Relaxed structures: Pm-3m TbHg(100) on Fm-3m BaO(100)

9 cells of TbHg(100) on 8 of BaO(100), with [001] along [001]; the film is strained by −0.5% and −0.5% in the plane and +0.6% along its normal. The learned potential PET-MAD placed the film on the substrate, for up to three pairs of terminations. DFT then relaxed up to 6 Å on each side of the interface, with the rest of the substrate held and the rest of the film rigid, and the same atoms of each slab alone.

The interface (56 Ba, 36 Hg, 56 O and 36 Tb atoms), relaxed in r2SCAN+rVV10:
184
Lattice="7.8013 7.8013 0 -7.8013 7.8013 0 0 0 46.08" pbc="T T F"
Ba -0.001 3.9 6.741
Ba 3.9 3.899 6.741
Ba -3.901 7.8 6.741
Ba -0.001 7.8 6.741
Ba 3.9 7.8 6.741
Ba 7.801 7.8 6.741
Ba 0 11.701 6.741
Ba 3.9 11.701 6.741
O -1.955 5.843 6.879
O 1.946 5.843 6.879
O -5.856 9.743 6.879
O -1.955 9.743 6.879
O 1.945 9.743 6.879
O 5.846 9.743 6.879
O -1.955 13.644 6.879
O 1.946 13.644 6.879
O -0.007 3.905 9.412
O 3.893 3.905 9.412
O -3.908 7.806 9.412
O -0.007 7.806 9.412
O 3.893 7.806 9.412
O 7.794 7.806 9.412
O -0.007 11.706 9.412
O 3.893 11.706 9.412
Ba -1.947 1.954 9.47
Ba 1.953 1.954 9.47
Ba -5.848 5.855 9.47
Ba -1.947 5.855 9.47
Ba 1.953 5.855 9.47
Ba 5.854 5.855 9.47
Ba -1.947 9.755 9.47
Ba 1.953 9.755 9.47
Ba 0 0 12.251
O -1.95 1.95 12.251
O 1.95 1.95 12.251
Ba -3.901 3.901 12.251
Ba 0 3.901 12.251
Ba 3.901 3.901 12.251
O -5.851 5.851 12.251
O -1.95 5.851 12.251
O 1.95 5.851 12.251
O 5.851 5.851 12.251
Ba -3.901 7.801 12.251
Ba 0 7.801 12.251
Ba 3.901 7.801 12.251
O -1.95 9.752 12.251
O 1.95 9.752 12.251
Ba 0 11.702 12.251
O 0 0 15.009
Ba -1.95 1.95 15.009
Ba 1.95 1.95 15.009
O -3.901 3.901 15.009
O 0 3.901 15.009
O 3.901 3.901 15.009
Ba -5.851 5.851 15.009
Ba -1.95 5.851 15.009
Ba 1.95 5.851 15.009
Ba 5.851 5.851 15.009
O -3.901 7.801 15.009
O 0 7.801 15.009
O 3.901 7.801 15.009
Ba -1.95 9.752 15.009
Ba 1.95 9.752 15.009
O 0 11.702 15.009
Ba 0 0 17.767
O -1.95 1.95 17.767
O 1.95 1.95 17.767
Ba -3.901 3.901 17.767
Ba 0 3.901 17.767
Ba 3.901 3.901 17.767
O -5.851 5.851 17.767
O -1.95 5.851 17.767
O 1.95 5.851 17.767
O 5.851 5.851 17.767
Ba -3.901 7.801 17.767
Ba 0 7.801 17.767
Ba 3.901 7.801 17.767
O -1.95 9.752 17.767
O 1.95 9.752 17.767
Ba 0 11.702 17.767
Ba 1.959 13.618 20.444
Ba -1.945 1.964 20.543
Ba -1.951 5.838 20.53
Ba 1.946 5.88 20.522
O -3.893 7.81 20.531
Ba -5.842 9.723 20.502
Ba -1.946 9.763 20.476
Ba 1.936 9.81 20.457
Ba -1.935 13.649 20.5
O -3.814 3.886 20.605
O 0.027 3.897 20.601
O 3.836 3.941 20.599
O -0.008 7.754 20.601
O 3.941 7.773 20.605
O 7.755 7.841 20.598
O -0.07 11.736 20.579
O 1.928 13.569 22.92
O 1.955 9.793 22.982
O -1.973 9.797 23.068
Ba -3.839 7.732 23.219
Ba 3.831 7.981 23.232
Ba 0.069 3.872 23.296
Ba -0.024 8.046 23.298
Ba -3.796 11.638 23.31
Ba 0.146 15.366 23.341
Ba 0.039 11.635 23.364
Ba 3.682 11.755 23.428
O -1.911 5.79 23.564
O -5.8 9.659 23.58
O -1.951 1.981 23.679
O 5.816 5.823 23.744
O 1.936 6.045 23.654
Tb -1.81 5.747 25.729
Tb -5.752 9.548 25.744
Tb -1.84 1.885 25.832
Tb 1.87 6.209 25.788
Tb 5.674 5.995 25.886
Hg -4.566 6.816 26.598
Tb -2.055 9.4 26.807
Hg 3.572 4.004 26.91
Tb 1.438 11.841 27.125
Hg 0.905 8.778 27.475
Hg -3.406 3.873 27.588
Tb 0.423 3.865 27.787
Tb 0.451 15.093 27.758
Hg 3.545 6.954 28.287
Hg -1.423 12.052 28.32
Hg -1.57 6.726 28.55
Hg -4.631 9.337 28.617
Hg 6.121 9.357 28.804
Tb -4.463 6.588 29.862
Tb 3.222 9.574 29.856
Tb 3.436 4.199 30.088
Tb 0.922 6.825 30.157
Tb -1.85 4.219 30.346
Tb 5.925 6.775 30.321
Tb -1.785 9.38 30.253
Tb 0.819 1.591 30.447
Tb 0.757 12.037 30.375
Hg 0.783 4.199 32.02
Hg -1.818 6.799 32.02
Hg 3.383 6.799 32.02
Hg -4.418 9.399 32.02
Hg 0.783 9.399 32.02
Hg 5.984 9.399 32.02
Hg -1.818 12 32.02
Hg 3.383 12 32.02
Hg 0.783 14.6 32.02
Tb 0.783 1.598 33.878
Tb -1.818 4.199 33.878
Tb 3.383 4.199 33.878
Tb -4.418 6.799 33.878
Tb 0.783 6.799 33.878
Tb 5.984 6.799 33.878
Tb -1.818 9.399 33.878
Tb 3.383 9.399 33.878
Tb 0.783 12 33.878
Hg 0.782 4.204 35.737
Hg -1.818 6.805 35.737
Hg 3.382 6.805 35.737
Hg -4.419 9.405 35.737
Hg 0.782 9.405 35.737
Hg 5.983 9.405 35.737
Hg -1.819 12.006 35.737
Hg 3.382 12.006 35.737
Hg 0.782 14.606 35.737
Tb 0.783 1.592 37.624
Tb -1.817 4.192 37.624
Tb 3.384 4.192 37.624
Tb -4.418 6.793 37.624
Tb 0.783 6.793 37.624
Tb 5.984 6.793 37.624
Tb -1.817 9.393 37.624
Tb 3.384 9.393 37.624
Tb 0.783 11.994 37.624
Hg 0.78 4.191 39.29
Hg -1.82 6.791 39.29
Hg 3.381 6.791 39.29
Hg -4.421 9.392 39.29
Hg 0.78 9.392 39.29
Hg 5.981 9.392 39.29
Hg -1.82 11.992 39.29
Hg 3.38 11.992 39.29
Hg 0.78 14.593 39.29

The strained slab of Pm-3m TbHg(100) alone (36 Hg and 36 Tb atoms), relaxed in r2SCAN+rVV10:
72
Lattice="7.8013 7.8013 0 -7.8013 7.8013 0 0 0 25.92" pbc="T T F"
Tb 0.765 1.631 6.717
Tb -1.835 4.231 6.717
Tb 3.366 4.231 6.717
Tb -4.435 6.832 6.717
Tb 0.766 6.832 6.717
Tb 5.966 6.832 6.717
Tb -1.835 9.432 6.717
Tb 3.366 9.432 6.717
Tb 0.765 12.033 6.717
Hg 0.765 4.231 8.293
Hg -1.835 6.832 8.293
Hg 3.366 6.832 8.293
Hg -4.436 9.432 8.293
Hg 0.765 9.432 8.293
Hg 5.966 9.432 8.293
Hg -1.835 12.033 8.293
Hg 3.366 12.033 8.293
Hg 0.765 14.633 8.293
Tb 0.765 1.631 10.271
Tb -1.835 4.232 10.271
Tb 3.365 4.232 10.271
Tb -4.436 6.832 10.271
Tb 0.765 6.832 10.271
Tb 5.966 6.832 10.271
Tb -1.835 9.432 10.271
Tb 3.365 9.432 10.271
Tb 0.765 12.033 10.271
Hg 0.765 4.232 12.065
Hg -1.836 6.832 12.065
Hg 3.365 6.832 12.065
Hg -4.436 9.433 12.065
Hg 0.765 9.433 12.065
Hg 5.966 9.433 12.065
Hg -1.836 12.033 12.065
Hg 3.365 12.033 12.065
Hg 0.765 14.634 12.065
Tb 0.765 1.631 13.923
Tb -1.836 4.232 13.923
Tb 3.365 4.232 13.923
Tb -4.436 6.832 13.923
Tb 0.765 6.832 13.923
Tb 5.966 6.832 13.923
Tb -1.836 9.433 13.923
Tb 3.365 9.433 13.923
Tb 0.765 12.033 13.923
Hg 0.764 4.238 15.782
Hg -1.837 6.838 15.782
Hg 3.364 6.838 15.782
Hg -4.437 9.439 15.782
Hg 0.764 9.439 15.782
Hg 5.965 9.439 15.782
Hg -1.837 12.039 15.782
Hg 3.364 12.039 15.782
Hg 0.764 14.64 15.782
Tb 0.765 1.625 17.669
Tb -1.835 4.226 17.669
Tb 3.366 4.226 17.669
Tb -4.436 6.826 17.669
Tb 0.765 6.826 17.669
Tb 5.966 6.826 17.669
Tb -1.835 9.427 17.669
Tb 3.366 9.427 17.669
Tb 0.765 12.027 17.669
Hg 0.762 4.224 19.335
Hg -1.838 6.825 19.335
Hg 3.362 6.825 19.335
Hg -4.439 9.425 19.335
Hg 0.762 9.425 19.335
Hg 5.963 9.425 19.335
Hg -1.839 12.026 19.335
Hg 3.362 12.026 19.335
Hg 0.762 14.626 19.335

The interface (56 Ba, 36 Hg, 56 O and 36 Tb atoms), relaxed in r2SCAN+rVV10:
184
Lattice="7.8013 7.8013 0 -7.8013 7.8013 0 0 0 46.08" pbc="T T F"
Ba -0.001 3.9 6.867
Ba 3.9 3.899 6.867
Ba -3.901 7.8 6.867
Ba -0.001 7.8 6.867
Ba 3.9 7.8 6.867
Ba 7.801 7.8 6.867
Ba 0 11.701 6.867
Ba 3.9 11.701 6.867
O -1.955 5.843 7.005
O 1.946 5.843 7.005
O -5.856 9.743 7.005
O -1.955 9.743 7.005
O 1.945 9.743 7.005
O 5.846 9.743 7.005
O -1.955 13.644 7.005
O 1.946 13.644 7.005
O -0.007 3.905 9.538
O 3.893 3.905 9.538
O -3.908 7.806 9.538
O -0.007 7.806 9.538
O 3.893 7.806 9.538
O 7.794 7.806 9.538
O -0.007 11.706 9.538
O 3.893 11.706 9.538
Ba -1.947 1.954 9.597
Ba 1.953 1.954 9.597
Ba -5.848 5.855 9.597
Ba -1.947 5.855 9.597
Ba 1.953 5.855 9.597
Ba 5.854 5.855 9.597
Ba -1.947 9.755 9.597
Ba 1.953 9.755 9.597
Ba 0 0 12.377
O -1.95 1.95 12.377
O 1.95 1.95 12.377
Ba -3.901 3.901 12.377
Ba 0 3.901 12.377
Ba 3.901 3.901 12.377
O -5.851 5.851 12.377
O -1.95 5.851 12.377
O 1.95 5.851 12.377
O 5.851 5.851 12.377
Ba -3.901 7.801 12.377
Ba 0 7.801 12.377
Ba 3.901 7.801 12.377
O -1.95 9.752 12.377
O 1.95 9.752 12.377
Ba 0 11.702 12.377
O 0 0 15.135
Ba -1.95 1.95 15.135
Ba 1.95 1.95 15.135
O -3.901 3.901 15.135
O 0 3.901 15.135
O 3.901 3.901 15.135
Ba -5.851 5.851 15.135
Ba -1.95 5.851 15.135
Ba 1.95 5.851 15.135
Ba 5.851 5.851 15.135
O -3.901 7.801 15.135
O 0 7.801 15.135
O 3.901 7.801 15.135
Ba -1.95 9.752 15.135
Ba 1.95 9.752 15.135
O 0 11.702 15.135
Ba 0 0 17.893
O -1.95 1.95 17.893
O 1.95 1.95 17.893
Ba -3.901 3.901 17.893
Ba 0 3.901 17.893
Ba 3.901 3.901 17.893
O -5.851 5.851 17.893
O -1.95 5.851 17.893
O 1.95 5.851 17.893
O 5.851 5.851 17.893
Ba -3.901 7.801 17.893
Ba 0 7.801 17.893
Ba 3.901 7.801 17.893
O -1.95 9.752 17.893
O 1.95 9.752 17.893
Ba 0 11.702 17.893
Ba 1.965 5.866 20.632
Ba 1.964 9.739 20.638
Ba 5.837 9.738 20.633
Ba 1.935 1.967 20.653
O -0.027 3.929 20.707
O -3.911 3.97 20.733
Ba -1.947 5.849 20.712
Ba 5.828 5.875 20.652
O -7.761 7.79 20.707
O -0.068 7.812 20.733
O 3.893 7.811 20.669
Ba -1.953 9.77 20.699
O -3.887 11.663 20.707
O 0 11.703 20.717
Ba 1.932 13.656 20.698
O -3.885 7.786 20.79
O 1.927 1.976 23.23
O 1.948 5.87 23.159
O 5.845 5.859 23.177
O 1.954 9.75 23.163
O 5.835 9.758 23.16
Ba 0.022 3.878 23.417
Ba 3.838 3.981 23.436
Ba 0.116 7.803 23.43
Ba 7.724 7.865 23.435
Ba 3.898 11.59 23.431
Ba -0.02 11.722 23.407
Ba 3.905 7.8 23.505
Ba -3.963 7.865 23.463
O -1.942 9.807 23.521
O 1.893 13.644 23.526
O -1.938 5.841 23.558
Hg -1.854 5.756 25.893
Hg -1.819 9.989 25.867
Hg 1.704 13.524 25.869
Hg 1.357 2.554 26.356
Hg 3.595 5.543 26.52
Hg 6.163 8.117 26.517
Hg 1.275 8.05 26.626
Hg 3.652 10.432 26.625
Hg -4.147 8.049 26.736
Tb -1.442 13.155 27.807
Tb 0.925 10.777 27.887
Tb -1.406 2.942 27.955
Tb 0.968 5.308 27.956
Tb -4.052 5.335 28.116
Tb -6.792 7.855 28.106
Tb -1.432 7.953 28.118
Tb -3.941 10.695 28.105
Tb 3.742 7.966 28.303
Hg 1.123 2.783 29.941
Hg -4.107 8.012 29.95
Hg -1.483 5.387 30.025
Hg 3.691 5.36 29.979
Hg 1.084 8.018 29.972
Hg 6.345 8.014 29.98
Hg -1.448 10.632 29.988
Hg 3.687 10.622 29.973
Hg 1.074 13.154 29.986
Tb -1.496 2.8 31.767
Tb -4.096 5.4 31.767
Tb 1.105 5.4 31.767
Tb -6.697 8.001 31.767
Tb -1.496 8.001 31.767
Tb 3.705 8.001 31.767
Tb -4.096 10.601 31.767
Tb 1.105 10.601 31.767
Tb -1.496 13.201 31.767
Hg 1.105 2.8 33.625
Hg -1.496 5.4 33.625
Hg 3.705 5.4 33.625
Hg -4.096 8.001 33.625
Hg 1.105 8.001 33.625
Hg 6.306 8.001 33.625
Hg -1.496 10.601 33.625
Hg 3.705 10.601 33.625
Hg 1.105 13.201 33.625
Tb -1.494 2.795 35.442
Tb -4.095 5.395 35.442
Tb 1.106 5.395 35.442
Tb -6.695 7.996 35.442
Tb -1.494 7.996 35.442
Tb 3.706 7.996 35.442
Tb -4.095 10.596 35.442
Tb 1.106 10.596 35.442
Tb -1.494 13.197 35.442
Hg 1.103 2.8 37.421
Hg -1.497 5.4 37.421
Hg 3.704 5.4 37.421
Hg -4.098 8.001 37.421
Hg 1.103 8.001 37.421
Hg 6.304 8.001 37.421
Hg -1.497 10.601 37.421
Hg 3.704 10.601 37.421
Hg 1.103 13.202 37.421
Tb -1.493 2.793 39.105
Tb -4.094 5.394 39.105
Tb 1.107 5.394 39.105
Tb -6.694 7.994 39.105
Tb -1.493 7.994 39.105
Tb 3.708 7.994 39.105
Tb -4.094 10.595 39.105
Tb 1.107 10.595 39.105
Tb -1.493 13.195 39.105

The strained slab of Pm-3m TbHg(100) alone (36 Hg and 36 Tb atoms), relaxed in r2SCAN+rVV10:
72
Lattice="7.8013 7.8013 0 -7.8013 7.8013 0 0 0 25.92" pbc="T T F"
Hg 1.08 2.823 6.56
Hg -1.516 5.42 6.559
Hg 3.682 5.427 6.561
Hg -4.122 8.024 6.559
Hg 1.088 8.021 6.56
Hg 6.28 8.024 6.562
Hg -1.519 10.627 6.559
Hg 3.685 10.617 6.56
Hg 1.078 13.225 6.559
Tb -1.517 2.822 8.276
Tb -4.118 5.422 8.268
Tb 1.083 5.422 8.275
Tb -6.719 8.023 8.273
Tb -1.517 8.023 8.268
Tb 3.684 8.023 8.281
Tb -4.118 10.624 8.272
Tb 1.083 10.624 8.272
Tb -1.517 13.224 8.276
Hg 1.082 2.828 10.162
Hg -1.521 5.431 10.16
Hg 3.682 5.426 10.162
Hg -4.118 8.028 10.158
Hg 1.078 8.03 10.16
Hg 6.284 8.029 10.162
Hg -1.52 10.627 10.16
Hg 3.68 10.632 10.161
Hg 1.083 13.23 10.16
Tb -1.519 2.826 11.995
Tb -4.119 5.427 11.995
Tb 1.082 5.427 11.995
Tb -6.719 8.027 11.995
Tb -1.518 8.027 11.995
Tb 3.682 8.027 11.995
Tb -4.119 10.628 11.995
Tb 1.082 10.628 11.995
Tb -1.518 13.228 11.995
Hg 1.082 2.826 13.854
Hg -1.518 5.427 13.854
Hg 3.682 5.427 13.854
Hg -4.119 8.027 13.854
Hg 1.082 8.027 13.854
Hg 6.283 8.027 13.854
Hg -1.519 10.628 13.854
Hg 3.682 10.628 13.854
Hg 1.082 13.228 13.854
Tb -1.517 2.821 15.67
Tb -4.118 5.422 15.67
Tb 1.083 5.422 15.67
Tb -6.718 8.022 15.67
Tb -1.517 8.022 15.67
Tb 3.684 8.022 15.67
Tb -4.118 10.623 15.67
Tb 1.083 10.623 15.67
Tb -1.517 13.223 15.67
Hg 1.08 2.826 17.649
Hg -1.52 5.427 17.649
Hg 3.681 5.427 17.649
Hg -4.12 8.027 17.649
Hg 1.08 8.027 17.649
Hg 6.281 8.027 17.649
Hg -1.52 10.628 17.649
Hg 3.681 10.628 17.649
Hg 1.08 13.228 17.649
Tb -1.516 2.82 19.333
Tb -4.117 5.42 19.333
Tb 1.084 5.42 19.333
Tb -6.717 8.021 19.333
Tb -1.516 8.021 19.333
Tb 3.685 8.021 19.333
Tb -4.117 10.621 19.333
Tb 1.084 10.621 19.333
Tb -1.516 13.222 19.333
